Relaxed structures: amorphous SiO2/HfO2 with an oxide layer of 50% Ac and 50% Ga

Each slab has the added oxide between SiO2 below and HfO2 above. Learned potentials melted, quenched and relaxed it. DFT then relaxed only its middle, for up to 12 steps.

A slab (Ac4Ga4Hf24O108Si24), relaxed in r2SCAN:
164
Lattice="10.5 0 0 0 10.5 0 0 0 29" pbc="T T F"
O 5.556 5.339 5.185
O 2.915 6.08 5.212
O 3.831 10.454 5.225
O 4.749 7.971 5.306
O 6.627 9.704 5.329
O 1.243 9.675 5.46
O 7.293 3.114 5.738
Si 4.431 6.442 5.691
O 9.223 9.119 5.728
O 1.045 4.351 5.846
O 0.517 7.113 5.845
Si 5.069 9.499 5.765
Si 2.395 0.167 6.023
O 1.891 1.73 6.078
O 9.864 2.401 6.149
Si 1.555 5.878 6.102
Si 6.113 4.17 6.184
Si 0.204 8.68 6.236
Si 7.862 9.688 6.406
Si 0.844 2.901 6.582
Si 8.362 2.306 6.715
O 4.822 3.277 6.656
O 8.015 0.734 6.894
O 4.457 6.346 7.305
O 5.171 9.845 7.364
O 6.718 4.893 7.523
O 2.683 10.059 7.51
O 7.599 8.615 7.621
O 1.917 5.953 7.683
O 0.293 8.938 7.843
Si 4.509 2.993 8.236
O 8.348 3.036 8.186
O 0.941 3.118 8.196
Si 4.021 10.445 8.345
O 3.85 1.557 8.435
Si 3.371 5.82 8.368
Si 7.117 3.914 8.766
O 3.652 4.265 8.785
O 5.874 2.953 9.111
Si 7.762 8.721 9.284
Si 0.099 8.427 9.356
O 9.101 7.861 9.498
Si 0.758 3.197 9.808
O 3.25 6.525 9.795
O 4.128 10.001 9.883
O 7.73 4.713 10.026
O 0.645 9.782 10.034
O 8.195 10.177 10.007
O 0.845 7.213 10.058
O 6.54 8.138 10.169
O 1.387 4.602 10.319
O 1.512 1.865 10.407
O 9.764 3.099 10.397
Si 1.859 6.122 10.565
Si 1.094 0.438 11.028
Si 8.53 3.846 11.168
Si 4.029 10.168 11.51
O 5.355 6.255 11.608
Si 8.736 10.257 11.572
Si 5.969 7.736 11.671
O 7.436 2.885 11.794
O 10.193 0.605 11.902
O 2.398 10.345 11.859
O 2.261 6.29 12.116
O 4.758 8.824 12.058
O 9.179 8.79 12.069
O 4.704 0.978 12.229
O 9.247 4.766 12.291
O 3.786 3.713 12.527
Ga 4.022 5.479 12.468
O 7.637 0.288 12.589
Ga 6.471 1.645 12.661
O 7.092 7.745 12.83
Si 8.692 7.899 13.415
O 0.004 7.716 13.674
Hf 3.818 2.428 13.939
Si 9.445 4.943 13.892
Hf 1.674 6.818 14.064
O 3.695 6.127 14.153
O 8.557 6.298 14.211
O 5.882 2.296 14.291
O 0.539 5.09 14.253
O 2.01 1.694 14.395
Ac 0.369 10.133 14.373
O 2.401 8.714 14.635
O 8.515 8.866 14.722
O 8.99 3.702 14.822
O 3.549 3.716 15.472
Ga 3.825 8.969 15.743
O 4.593 0.101 16.022
Ac 1.081 3.088 16.09
Hf 3.928 5.648 16.075
O 1.921 6.487 16.15
O 4.88 7.529 16.108
O 10.265 1.032 16.217
Ac 7.148 3.165 16.254
Ac 7.384 7.366 16.272
O 5.701 5.098 16.948
O 0.025 8.915 16.919
Ga 1.352 7.805 17.319
O 8.635 5.408 17.424
O 2.87 9.037 17.502
Hf 9.613 0.049 17.806
Hf 4.47 0.575 17.921
O 2.836 1.78 17.893
O 8.524 1.877 17.898
O 7.96 9.171 17.868
O 3.348 5.386 18.027
O 5.956 1.717 18.339
O 5.251 9.267 18.858
Hf 5.21 5.291 18.998
O 6.635 6.772 19.038
O 0.524 0.568 19.097
O 1.644 7.247 19.091
O 1.263 3.695 19.203
O 6.731 4.045 19.265
Hf 8.331 5.432 19.298
Hf 3.336 8.684 19.387
Hf 1.902 1.805 19.626
Hf 7.588 2.113 19.579
Hf 7.277 8.737 19.625
Hf 2.226 5.317 19.676
O 3.393 0.201 19.914
O 8.247 0.138 19.962
O 9.042 3.613 20.005
O 3.878 3.97 20.009
O 4.061 6.915 19.995
O 8.896 7.297 19.974
O 0.282 1.919 21.563
O 5.532 1.92 21.561
O 0.283 5.42 21.565
O 5.533 5.421 21.563
O 0.286 8.914 21.568
O 5.534 8.917 21.564
O 3.006 1.928 21.757
O 8.255 1.919 21.755
O 3.004 5.43 21.759
O 8.256 5.423 21.759
O 3.006 8.925 21.759
O 8.257 8.919 21.759
Hf 4.121 0.175 22.045
Hf 9.371 0.17 22.046
Hf 4.12 3.678 22.045
Hf 9.371 3.671 22.046
Hf 4.123 7.177 22.047
Hf 9.375 7.171 22.051
Hf 1.535 1.926 23.147
Hf 6.783 1.919 23.146
Hf 6.786 5.42 23.148
Hf 6.787 8.919 23.148
Hf 1.535 5.426 23.151
Hf 1.538 8.924 23.152
O 0.24 0.176 23.521
O 5.488 0.174 23.52
O 0.239 3.676 23.521
O 5.489 3.674 23.519
O 0.244 7.17 23.526
O 5.494 7.171 23.521
O 2.681 0.177 23.57
O 7.931 0.17 23.57
O 2.682 3.677 23.571
O 7.93 3.668 23.569
O 2.687 7.178 23.578
O 7.935 7.171 23.576

A slab (Ac4Ga4Hf24O108Si24), relaxed in r2SCAN:
164
Lattice="10.5 0 0 0 10.5 0 0 0 29" pbc="T T F"
O 7.792 6.409 5.182
O 9.318 0.576 5.296
O 6.5 4.325 5.335
O 5.131 6.697 5.29
O 0.735 9.336 5.32
O 4.4 3.028 5.372
O 9.634 3.344 5.466
O 7.236 1.981 5.621
O 1.735 3.892 5.557
O 2.828 7.731 5.579
O 10.344 5.91 5.673
Si 6.416 5.857 5.757
Si 5.953 2.95 5.937
O 9.013 8.357 5.936
Si 8.843 1.992 5.956
Si 9.833 9.723 6.032
Si 0.259 4.372 6.077
Si 9.035 6.769 6.138
Si 2.049 9.017 6.177
Si 3.193 3.701 6.285
O 2.794 10.474 6.285
Si 3.943 6.858 6.393
O 3.531 5.275 6.766
O 3.059 2.506 7.408
O 6.294 5.914 7.386
O 9.304 1.963 7.525
O 5.747 2.725 7.526
Si 2.815 0.906 7.637
O 4.352 7.884 7.629
O 9.842 10.011 7.632
O 0.318 4.396 7.704
O 8.743 6.346 7.71
O 1.593 8.544 7.66
O 1.346 0.961 8.328
Si 10.226 0.905 8.359
O 3.918 0.04 8.523
Si 7.461 5.685 8.488
O 7.516 4.09 8.805
Si 4.186 8.938 8.847
Si 6.307 3.055 9.002
O 1.448 6.259 9.139
Si 1.51 7.877 9.144
Si 0.552 4.885 9.255
O 7.016 6.675 9.67
O 5.538 8.916 9.69
O 2.927 8.433 9.796
O 9.727 0.957 9.865
O 6.797 1.787 9.868
O 5.353 3.927 9.982
O 9.647 5.224 10.034
O 0.246 8.421 9.971
O 1.289 3.772 10.201
O 8.094 8.928 10.345
Si 6.708 8.075 10.454
Si 9.516 8.552 11.03
Si 9.764 0.916 11.472
Si 6.804 1.535 11.492
Si 5.942 4.354 11.451
O 7.425 5.036 11.541
Si 8.977 5.538 11.502
Si 1.64 2.98 11.616
O 3.032 2.225 11.707
O 9.274 7.125 11.778
O 5.983 0.276 11.899
O 6.243 7.774 11.938
O 9.943 9.853 11.937
O 8.358 1.508 12.048
O 0.463 1.865 11.954
O 4.775 5.183 12.13
Ac 3.737 10.316 12.242
O 6.207 2.913 12.257
O 9.645 4.646 12.649
Ga 4.93 6.916 12.839
O 1.618 4.051 12.896
O 3.536 8.051 13.128
Si 0.331 4.581 13.808
O 4.128 0.884 14.247
Ac 3.961 3.461 14.26
O 0.583 6.069 14.405
O 5.063 6.155 14.491
Ac 7.949 3.067 14.815
O 10.278 3.536 14.875
O 8.163 5.572 15.179
O 5.994 3.978 15.537
Ac 3.058 7.254 15.458
Ga 9.746 6.399 15.679
O 2.672 4.838 15.798
O 9.434 8.181 15.826
Ga 3.444 0.556 15.897
Hf 6.38 6.158 16.035
O 5.659 8.147 16.047
O 2.613 2.164 16.127
O 2.341 9.596 16.162
O 4.626 0.305 17.316
O 10.246 5.445 17.267
O 7.999 2.335 17.393
Hf 2.346 3.725 17.357
O 4.872 5.795 17.411
O 7.516 7.447 17.61
O 0.703 7.749 17.673
Hf 9.251 8.762 17.66
O 0.518 2.866 17.808
O 7.38 4.845 17.797
Hf 5.824 9.067 17.822
O 4.218 3.101 17.921
O 3.851 8.185 17.935
O 7.722 10.095 17.888
Hf 9.235 3.837 18.085
Hf 2.043 9.174 18.116
Ga 5.68 4.14 18.265
O 0.112 10.268 18.293
O 2.326 5.402 18.747
Hf 7.489 1.256 19.088
Hf 4.226 1.389 19.114
O 2.5 0.248 19.221
Hf 0.752 1.452 19.241
Hf 0.538 6.386 19.151
Hf 4.057 6.565 19.182
Hf 7.499 6.334 19.298
O 5.797 0.134 19.458
O 6.04 2.647 19.543
O 9.312 7.773 19.545
O 9.319 5.152 19.619
O 5.867 7.861 19.58
O 9.304 2.323 19.657
O 2.367 2.653 19.657
O 5.705 5.332 19.731
O 2.208 7.785 19.737
O 0.591 1.431 21.316
O 4.088 1.433 21.316
O 7.589 1.433 21.318
O 0.591 6.683 21.308
O 4.091 6.684 21.308
O 7.592 6.684 21.31
O 0.591 3.958 21.506
O 4.087 3.958 21.503
O 7.589 3.96 21.506
O 0.59 9.21 21.506
O 4.095 9.211 21.505
O 7.594 9.213 21.502
Hf 2.339 2.841 21.798
Hf 5.838 2.844 21.796
Hf 9.339 2.844 21.797
Hf 2.343 8.095 21.789
Hf 5.844 8.095 21.789
Hf 9.341 8.095 21.792
Hf 0.591 0.178 22.9
Hf 4.093 0.179 22.899
Hf 7.592 0.179 22.899
Hf 0.592 5.431 22.893
Hf 4.09 5.431 22.892
Hf 7.59 5.432 22.893
O 2.338 1.472 23.274
O 5.836 1.476 23.272
O 9.342 1.474 23.272
O 2.341 4.282 23.323
O 5.838 4.286 23.317
O 9.339 4.284 23.321
O 2.339 6.724 23.261
O 5.841 6.727 23.263
O 9.343 6.725 23.265
O 2.343 9.53 23.319
O 5.846 9.532 23.321
O 9.339 9.53 23.324

A slab (Ac4Ga4Hf24O108Si24), relaxed in r2SCAN:
164
Lattice="10.5 0 0 0 10.5 0 0 0 29" pbc="T T F"
O 3.676 7.601 5.098
O 3.082 10.198 5.231
O 5.307 5.463 5.313
O 2.122 2.226 5.394
O 2.661 4.949 5.388
O 0.123 4.007 5.589
O 5.762 9.239 5.604
Si 3.829 6.07 5.695
O 0.396 0.261 5.822
O 7.866 4.524 5.846
O 7.292 7.121 5.838
Si 4.127 9.036 5.777
O 8.884 2.026 5.947
O 8.358 9.813 5.901
Si 1.979 0.696 5.97
Si 1.704 3.715 5.951
Si 6.698 5.622 6.194
Si 9.169 3.607 6.272
Si 7.172 8.71 6.27
Si 9.377 0.523 6.4
O 3.804 6.419 7.277
O 4.008 9.13 7.393
O 2.336 0.606 7.565
O 1.901 3.538 7.553
O 6.119 5.39 7.745
O 9.402 3.874 7.857
O 7.287 8.563 7.904
O 9.405 0.626 8.027
O 8.967 6.445 8.14
Si 3.455 10.267 8.389
Si 4.685 5.792 8.469
Si 9.754 5.168 8.762
O 0.86 5.498 8.814
Si 8.414 7.812 8.815
O 4.608 0.813 8.911
Si 2.056 4.351 8.919
O 9.749 8.763 8.895
O 3.657 4.629 8.958
Si 9.802 10.306 9.353
O 2.969 9.418 9.683
O 5.02 6.555 9.846
O 0.535 0.301 10.196
O 9.052 5 10.174
O 1.694 3.606 10.311
O 7.924 7.791 10.37
Si 5.071 1.019 10.458
O 6.604 1.482 10.509
O 8.551 10.376 10.618
O 8.929 2.631 11.069
Si 3.5 9.282 11.218
Si 7.972 1.344 11.335
O 4.138 2.053 11.252
O 4.928 10.106 11.277
Si 8.435 4.18 11.388
Si 4.442 6.391 11.373
O 3.267 5.302 11.5
O 6.844 4.037 11.63
Si 8.449 8.76 11.583
O 3.855 7.82 11.747
Si 2.04 4.282 11.751
Ga 0.693 10.118 11.908
O 10.003 8.646 11.999
O 2.424 9.806 12.245
O 0.872 5.125 12.426
O 5.541 6.037 12.489
O 8.86 5.068 12.671
Si 3.834 2.361 12.834
O 2.398 3.132 12.831
O 7.943 1.132 12.909
O 7.532 8.793 12.859
Si 6.071 4.58 12.982
O 4.863 3.532 13.268
O 0.347 0.529 13.403
Si 10.202 4.822 13.555
O 3.843 1.169 13.866
Ga 9.478 1.633 13.896
O 10.196 3.285 13.963
O 6.787 4.599 14.398
Ac 5.707 9.994 14.409
O 10.47 5.872 14.731
Ac 9.324 8.122 14.92
O 6.514 1.547 15.296
Ac 1.848 0.634 15.567
O 9.46 1.011 15.583
Ga 6.069 3.368 15.579
Ac 2.366 5.154 15.791
O 3.922 9.643 15.927
O 3.989 6.777 15.972
O 0.609 9.03 16.045
O 7.546 9.298 16.051
O 4.418 3.624 16.379
O 1.177 2.897 16.641
Hf 7.937 1.272 16.76
O 7.461 3.268 16.788
Hf 3.806 8.168 17.268
O 1.925 7.168 17.64
O 9.229 7.636 17.734
O 6.504 0.267 17.895
O 5.757 8.023 18
O 2.221 9.928 17.989
O 9.324 10.216 18.02
O 9.376 4.879 18.084
Hf 0.518 8.677 18.071
Hf 7.561 8.894 18.128
O 2.407 4.574 18.207
O 5.956 5.161 18.189
Hf 0.405 3.518 18.332
Hf 4.435 3.741 18.427
O 8.944 2.329 18.523
Ga 7.598 3.94 18.504
O 3.807 1.868 18.928
O 6.155 2.763 19.179
O 3.855 7.343 19.39
O 0.826 1.927 19.48
Hf 2.413 0.58 19.6
Hf 5.722 0.883 19.606
Hf 2.234 6.149 19.557
Hf 9.285 6.266 19.56
Hf 5.738 6.524 19.593
Hf 9.523 0.794 19.677
O 0.526 7.344 19.711
O 7.588 7.468 19.707
O 0.582 9.972 20.049
O 0.579 4.794 20.075
O 4.127 4.901 20.109
O 7.727 4.876 20.127
O 4.165 10.131 20.124
O 7.607 10.307 20.069
O 2.361 0.797 21.739
O 5.861 0.8 21.733
O 9.352 0.799 21.735
O 2.363 6.049 21.743
O 5.866 6.052 21.745
O 9.355 6.05 21.747
O 2.366 3.52 21.932
O 5.863 3.523 21.937
O 9.361 3.524 21.935
O 2.365 8.77 21.934
O 5.867 8.77 21.938
O 9.364 8.77 21.934
Hf 0.614 4.637 22.224
Hf 4.114 4.636 22.225
Hf 7.612 4.64 22.228
Hf 0.613 9.885 22.22
Hf 4.117 9.884 22.218
Hf 7.614 9.886 22.219
Hf 2.364 2.047 23.322
Hf 5.862 2.046 23.322
Hf 9.36 2.049 23.321
Hf 2.365 7.3 23.326
Hf 5.866 7.299 23.331
Hf 9.363 7.3 23.331
O 0.606 0.752 23.691
O 4.116 0.75 23.692
O 7.609 0.753 23.693
O 0.615 3.193 23.744
O 0.615 6.003 23.698
O 4.114 6.002 23.7
O 7.611 6.003 23.709
O 0.614 8.446 23.749
O 4.115 8.444 23.749
O 4.111 3.192 23.751
O 7.612 3.195 23.751
O 7.617 8.448 23.753

A slab (Ac4Ga4Hf24O108Si24), relaxed in r2SCAN:
164
Lattice="10.5 0 0 0 10.5 0 0 0 29" pbc="T T F"
O 2.317 4.683 5.144
O 4.77 3.497 5.338
O 10.159 4.002 5.307
O 4.715 6.122 5.415
O 7.372 3.883 5.697
Si 3.841 4.795 5.737
O 1.594 2.268 5.918
Si 1.159 3.825 5.933
O 6.919 7.622 5.949
O 6.469 1.469 6.17
Si 6.066 3.047 6.221
O 2.811 0.039 6.291
Si 8.874 3.632 6.258
O 8.157 9.908 6.291
Si 5.41 7.195 6.425
O 4.389 8.449 6.493
O 8.982 2.022 6.552
O 9.612 7.793 6.705
Si 7.846 0.887 6.848
Si 8.081 8.376 6.832
Si 2.26 1.358 7.067
Si 3.17 9.232 7.184
O 3.602 4.779 7.336
O 1.856 8.238 7.351
O 1.033 4.197 7.52
O 8.996 4.578 7.581
O 5.712 3.369 7.793
Si 0.318 7.854 7.826
O 3.384 2.216 7.879
O 5.585 6.609 7.94
O 1.217 0.791 8.17
Si 4.162 3.597 8.278
O 7.768 0.681 8.433
Si 10.361 4.846 8.434
O 7.567 8.204 8.392
O 0.245 6.421 8.6
O 3.718 9.927 8.56
O 10.392 9.069 8.802
Si 6.693 6.983 9.093
Si 0.379 0.037 9.281
O 7.603 5.69 9.572
Si 8.199 1.406 9.832
O 7.865 2.997 9.839
O 4.217 3.816 9.837
O 9.819 1.098 9.851
O 10.058 4.293 9.891
Si 3.24 9.643 10.121
Si 8.403 4.466 10.316
O 5.887 7.522 10.391
O 2.936 8.093 10.354
O 1.445 10.245 10.52
O 4.01 0.007 11.163
O 7.675 0.784 11.23
Si 4.242 4.047 11.457
O 4.257 5.69 11.513
O 8.684 4.704 11.849
Si 5.422 6.813 11.793
O 2.905 3.365 12.011
Ga 2.557 7.488 12.034
Si 0.899 10.303 12.233
O 5.438 3.383 12.326
Ac 0.583 3.758 12.399
O 9.78 10.258 12.392
O 1.456 6.158 12.531
Si 8.555 0.856 12.641
O 6.634 6.266 12.596
O 1.461 1.208 12.71
O 4.447 7.83 12.73
O 1.521 8.93 12.786
O 9.078 2.321 12.986
Ac 3.899 1.211 13.179
Ac 7.301 4.376 13.763
O 7.556 0.41 13.85
Si 4.544 7.936 14.465
Ac 0.698 7.001 14.655
O 5.118 9.482 14.699
O 0.636 4.459 14.923
O 8.66 6.108 14.92
O 3.058 7.562 14.867
O 3.201 3.056 15.049
O 2.72 0.226 15.09
O 5.693 6.986 15.052
Hf 6.685 10.36 15.502
Ga 1.488 3.135 15.731
Ga 7.402 7.11 15.699
O 5.449 1.78 15.819
Si 4.526 3.133 15.945
O 5.38 4.487 15.874
Si 1.5 0.056 16.027
O 0.587 1.496 16.018
O 7.731 8.853 16.039
O 0.609 9.179 16.04
O 7.059 0.412 17.539
O 4.095 3.118 17.545
O 6.997 6.474 17.505
O 1.509 3.494 17.634
O 1.785 0.133 17.694
O 1.516 6.797 17.734
O 9.555 6.878 17.69
O 9.499 3.443 17.786
Hf 5.497 5.175 17.883
O 4.441 7.016 17.902
O 9.689 10.432 17.925
O 6.632 3.369 17.954
Hf 0.135 8.591 18.024
O 4.543 10.227 17.963
Hf 5.499 1.589 18.147
Hf 0.09 1.711 18.138
Hf 0.122 5.172 18.135
Ga 5.176 8.581 18.489
Hf 8.045 6.88 19.218
Hf 8.106 10.418 19.241
Hf 2.797 3.346 19.271
Hf 8.055 3.44 19.319
O 3.912 5.035 19.285
Hf 2.839 6.841 19.255
Hf 2.919 10.37 19.347
O 9.133 8.606 19.477
O 3.937 1.658 19.561
O 9.134 1.695 19.585
O 9.196 5.194 19.573
O 6.653 8.641 19.563
O 1.371 8.711 19.633
O 1.376 1.716 19.717
O 1.392 5.091 19.727
O 6.624 5.233 19.717
O 6.643 1.554 19.801
O 3.83 8.596 19.796
O 2.512 3.399 21.394
O 7.763 3.397 21.397
O 2.508 6.907 21.392
O 7.76 6.896 21.396
O 2.514 10.398 21.389
O 7.766 10.391 21.397
O 5.239 3.398 21.591
O 10.487 3.4 21.585
O 5.235 6.898 21.588
O 10.484 6.9 21.585
O 5.24 10.398 21.59
O 10.489 10.399 21.584
Hf 1.105 1.649 21.875
Hf 6.355 1.647 21.883
Hf 6.352 5.15 21.881
Hf 1.101 5.151 21.876
Hf 1.104 8.649 21.873
Hf 6.353 8.648 21.881
Hf 3.768 3.397 22.978
Hf 9.02 3.397 22.978
Hf 3.764 6.899 22.976
Hf 9.017 6.898 22.977
Hf 3.767 10.396 22.975
Hf 9.022 10.395 22.977
O 2.476 1.65 23.346
O 2.472 5.153 23.347
O 2.475 8.654 23.347
O 4.916 1.647 23.404
O 7.729 1.649 23.352
O 10.168 1.647 23.398
O 4.913 5.148 23.404
O 7.726 5.15 23.351
O 10.166 5.149 23.401
O 4.915 8.646 23.403
O 7.726 8.647 23.354
O 10.168 8.648 23.4

A slab (Ac4Ga4Hf24O108Si24), relaxed in r2SCAN:
164
Lattice="10.5 0 0 0 10.5 0 0 0 29" pbc="T T F"
O 1.498 8.148 5.095
O 4.139 8.991 5.224
O 9.318 9.075 5.197
O 3.448 6.298 5.515
O 6.758 9.815 5.464
Si 2.994 7.885 5.698
Si 0.307 8.926 5.886
O 0.81 10.486 5.989
Si 8.231 9.89 6.123
Si 5.265 9.789 6.151
O 5.073 0.924 6.325
O 8.931 0.849 6.514
O 4.364 3.748 6.555
O 0.397 2.699 6.767
Si 3.603 5.219 6.776
Si 0.012 1.104 6.878
Si 4.455 2.186 7.162
O 2.082 4.79 7.206
O 2.825 8.132 7.306
O 10.45 8.149 7.304
O 2.952 1.601 7.36
O 5.263 8.869 7.528
O 8.076 9.159 7.556
Si 1.056 3.74 7.876
O 4.382 6.175 7.883
O 8.307 6.559 7.975
Si 9.045 8.014 8.134
Si 4.171 7.804 8.164
O 0.596 0.721 8.376
O 5.297 2.321 8.561
Si 2.056 1.378 8.694
O 6.665 4.502 8.676
O 10.365 4.466 8.682
O 1.802 2.928 9.082
Si 7.494 5.795 9.186
Si 5.716 3.537 9.501
O 4.304 8.115 9.743
O 9.146 8.31 9.735
O 2.583 0.484 9.944
O 4.298 4.244 9.88
O 6.385 6.633 9.979
Si 10.138 4.986 10.188
O 8.583 5.368 10.307
O 0.562 6.235 10.598
Si 5.604 7.85 10.73
O 6.723 9.032 10.69
O 6.525 3.135 10.846
O 1.702 8.554 10.806
Si 8.291 8.8 11.044
O 10.423 3.761 11.196
Si 2.078 10.09 11.211
Si 3.657 4.647 11.281
O 3.035 6.122 11.273
O 8.766 10.311 11.44
Si 1.673 7.047 11.454
O 2.584 3.557 11.825
O 0.763 0.309 11.976
O 5.197 7.543 12.233
O 5.067 1.596 12.277
Si 5.778 3.001 12.276
O 8.549 7.79 12.282
O 4.887 4.428 12.387
O 3.133 9.987 12.404
Si 9.726 0.546 12.478
O 9.221 2.102 12.709
Si 10.037 3.521 12.723
O 1.442 7.171 13.039
Si 2.421 3.465 13.431
O 9.481 4.867 13.414
Ga 4.103 0.584 13.498
O 6.746 3.131 13.591
Ga 8.653 6.6 13.637
O 0.834 3.161 13.685
O 9.547 10.473 13.993
O 3.377 2.321 14.097
O 2.766 4.849 14.184
Ac 4.566 6.622 14.233
O 7.089 5.775 14.297
O 5.597 0.034 14.545
Ac 1.018 9.027 14.487
Si 6.936 4.242 14.834
O 9.68 7.236 15.024
O 3.064 10.21 15.04
Ac 7.613 1.067 15.106
O 5.42 4.325 15.523
Ac 0.66 5.36 15.503
O 8.092 3.461 15.643
Ga 4.028 3.061 15.718
Ga 4.559 9.784 15.931
O 2.163 7.399 16.02
O 5.465 8.155 16.068
O 2.307 3.323 16.294
O 5.021 1.773 16.61
O 7.584 1.445 17.763
O 0.338 6.694 17.836
O 0.423 9.224 17.828
O 3.94 9.41 17.756
O 0.319 1.542 17.884
O 0.249 4.079 17.882
O 4.011 6.732 17.938
O 7.51 6.727 17.872
O 7.548 9.252 17.865
Hf 2.196 7.799 17.969
Hf 1.948 2.847 18.142
O 7.453 3.954 18.109
Hf 5.79 7.85 18.058
Hf 5.82 2.732 18.214
O 3.993 3.742 18.158
Hf 9.188 7.903 18.247
Hf 9.147 2.697 18.35
O 2.423 1.161 19.204
Hf 0.489 0.048 19.334
Hf 7.469 0.049 19.383
O 5.608 1.16 19.438
Hf 3.981 5.323 19.449
Hf 0.405 5.387 19.487
Hf 7.425 5.382 19.502
O 2.17 6.426 19.548
Hf 3.954 10.405 19.498
O 9.181 1.198 19.732
O 5.718 6.445 19.665
O 9.187 6.521 19.76
O 5.717 9.139 19.823
O 2.212 9.178 19.846
O 2.056 3.937 19.886
O 9.232 9.188 19.858
O 5.725 3.943 19.969
O 9.232 3.942 19.957
O 0.453 5.08 21.569
O 3.953 5.076 21.572
O 7.434 5.079 21.574
O 0.451 10.331 21.574
O 3.936 10.323 21.568
O 7.456 10.325 21.573
O 3.945 2.547 21.755
O 0.446 2.557 21.771
O 7.441 2.553 21.761
O 0.451 7.803 21.761
O 3.949 7.799 21.763
O 7.453 7.803 21.771
Hf 2.199 3.67 22.052
Hf 5.691 3.672 22.056
Hf 9.194 3.668 22.054
Hf 2.2 8.92 22.054
Hf 5.699 8.914 22.053
Hf 9.203 8.922 22.06
Hf 3.943 1.083 23.15
Hf 0.447 1.084 23.157
Hf 7.444 1.086 23.152
Hf 0.451 6.336 23.152
Hf 3.948 6.332 23.156
Hf 7.447 6.332 23.158
O 2.201 5.043 23.523
O 5.693 5.04 23.534
O 9.196 5.043 23.52
O 2.195 10.292 23.529
O 5.694 10.292 23.516
O 9.201 10.294 23.531
O 2.201 2.235 23.58
O 5.691 2.233 23.58
O 9.189 2.233 23.579
O 2.198 7.485 23.582
O 5.698 7.482 23.583
O 9.203 7.482 23.583

A slab (Ac4Ga4Hf24O108Si24), relaxed in r2SCAN:
164
Lattice="10.5 0 0 0 10.5 0 0 0 29" pbc="T T F"
O 9.98 6.447 5.022
O 8.835 9.25 5.042
O 8.344 1.584 5.449
O 1.002 4.284 5.368
Si 9.176 7.733 5.66
O 4.013 0.08 5.823
O 3.7 4.014 5.785
O 8.813 4.104 5.763
O 5.351 8.254 5.816
O 2.123 1.965 5.888
Si 10.143 5.045 5.862
O 7.734 7.048 5.852
Si 8.335 0.041 5.971
O 6.27 3.27 6.034
Si 2.203 3.553 6.194
O 1.362 9.98 6.247
Si 7.845 2.907 6.284
O 6.756 10.362 6.311
O 5.545 5.747 6.404
Si 5.262 9.753 6.439
Si 2.582 0.539 6.476
Si 6.294 7.138 6.533
Si 5.084 4.227 6.602
O 10.095 8.07 6.957
O 9.394 0.018 7.226
Si 0.196 9.522 7.312
O 10.331 5.324 7.464
O 1.98 3.914 7.782
O 7.871 2.614 7.899
O 4.989 9.603 8.027
O 2.798 0.661 8.075
O 6.611 7.559 8.081
O 4.756 4.007 8.171
Si 0.583 4.335 8.511
O 10.26 2.956 8.684
O 0.914 9.46 8.761
Si 5.377 8.293 8.906
O 3.859 7.594 9.024
Si 1.966 0.088 9.317
Si 8.784 2.656 9.29
Si 4.684 3.914 9.796
O 1.062 5.039 9.812
O 1.4 1.346 10.089
O 8.827 1.335 10.203
Si 2.887 8.051 10.243
O 5.87 2.914 10.339
O 8.543 3.959 10.315
O 3.318 3.233 10.398
O 5.889 8.481 10.406
O 2.842 9.677 10.365
O 1.4 7.443 10.488
O 4.673 5.366 10.614
O 6.566 0.373 10.964
Si 1.037 5.961 11.088
Si 5.948 1.755 11.505
Si 0.844 1.673 11.572
O 0.111 3.081 11.584
O 3.673 7.637 11.608
Si 6.627 9.34 11.56
Ga 8.945 0.209 11.686
Si 9.405 4.167 11.704
O 8.207 9.028 11.668
O 4.38 1.311 11.783
O 10.112 5.676 11.789
Si 3.446 2.64 11.908
Si 3.855 6.024 11.884
O 2.296 5.528 12.019
O 0.22 0.312 12.114
O 2.133 1.969 12.541
O 4.211 3.726 12.79
O 6.459 2.244 12.913
O 5.94 9.292 13.033
O 8.705 3.889 13.091
Ac 3.31 9.837 13.243
O 4.495 6.117 13.36
O 8.385 0.559 13.468
Ga 8.018 2.391 13.856
Si 4.764 4.658 14.037
O 6.317 4.579 14.388
Hf 7.534 9.482 14.605
O 3.683 0.92 14.901
O 7.748 7.452 14.892
O 1.761 9.497 14.974
O 3.87 4.188 15.264
Ga 7.427 5.695 15.404
O 8.007 2.516 15.655
O 6.594 0.031 15.938
O 9.158 5.193 15.984
Ac 10.314 7.524 16.049
O 9.019 9.659 15.968
Hf 2.261 0.532 16.201
O 1.597 2.402 16.211
Ac 5.338 2.28 16.285
Ga 2.407 4.015 16.454
O 1.802 5.733 16.603
O 6.712 4.921 16.992
Hf 8.814 3.635 17.201
Hf 8.12 0.327 17.434
O 3.694 0.593 17.544
O 9.707 1.621 17.62
O 1.513 8.582 17.702
O 3.66 3.568 17.806
O 4.26 6.92 17.808
O 7.244 2.341 18.031
O 7.433 7.477 18.021
Hf 2.358 6.796 18.253
Hf 5.967 6.217 18.409
O 0.104 6.726 18.425
O 0.093 3.82 18.486
O 9.15 9.635 18.764
O 6.618 10.211 18.827
O 8.38 4.736 19.17
Hf 0.232 1.897 19.34
O 1.156 0.114 19.427
Hf 0.39 8.794 19.524
O 2.083 5.207 19.619
Hf 7.502 8.594 19.625
Ac 4.157 10.278 19.633
Hf 3.55 3.823 19.735
O 5.529 4.677 19.672
Hf 10.303 5.375 19.742
Hf 7.056 3.264 19.793
O 5.77 7.597 20.127
O 5.339 2.159 20.213
O 8.959 2.207 20.245
O 2.136 2.413 20.173
O 2.029 7.76 20.175
O 9.193 7.458 20.307
O 0.279 3.615 21.84
O 3.778 3.614 21.843
O 7.282 3.618 21.845
O 0.284 8.864 21.852
O 3.793 8.867 21.851
O 7.288 8.869 21.855
O 0.284 1.09 22.034
O 3.784 1.091 22.04
O 7.284 1.095 22.047
O 0.284 6.343 22.038
O 3.784 6.344 22.038
O 7.284 6.345 22.045
Hf 2.033 2.209 22.325
Hf 5.533 2.209 22.331
Hf 9.035 2.21 22.328
Hf 2.035 7.46 22.333
Hf 5.535 7.461 22.337
Hf 9.035 7.463 22.338
Hf 0.282 4.873 23.423
Hf 3.78 4.874 23.424
Hf 7.282 4.875 23.429
Hf 0.286 10.128 23.43
Hf 3.785 10.126 23.432
Hf 7.285 10.127 23.436
O 2.031 3.584 23.793
O 5.531 3.584 23.798
O 9.033 3.586 23.797
O 2.037 8.835 23.802
O 5.536 8.837 23.807
O 9.036 8.836 23.81
O 2.032 0.777 23.856
O 5.532 0.777 23.86
O 9.039 0.778 23.858
O 2.033 6.024 23.854
O 5.53 6.023 23.86
O 9.035 6.025 23.858
